Relaxed point defects in ReOs3B4 (P-6m2)

Each is one defect in a periodic cell, named by the atoms that it adds and removes. Nearby atoms may have rearranged, and its site needn't be the most stable one. Unless it was free, the lattice is the bulk crystal's, which may come from another functional.

One interstitial H atom (B8HOs6Re2), relaxed in PBEsol with the lattice free:
17
Lattice="2.8971 5.0101 -0.0005 2.8904 -5.0063 0 0.0004 0.0002 -5.7488" pbc="T T T"
Os 4.333 -2.476 -5.735
Os 2.914 -0.018 -5.735
Re 5.748 -0.021 -5.735
Os 4.336 2.502 -5.726
H 1.439 0.829 -5.157
B 2.858 -3.335 -4.279
B 1.433 -0.866 -4.279
B 4.338 -0.835 -4.279
B 2.923 1.686 -4.271
Os 4.333 -2.507 -2.858
Os 2.887 -0.003 -2.858
Re 5.782 -0.001 -2.856
Os 4.338 2.503 -2.844
B 4.336 -0.836 -1.453
B 2.88 -3.344 -1.42
B 1.436 -0.843 -1.42
B 2.898 1.671 -1.428
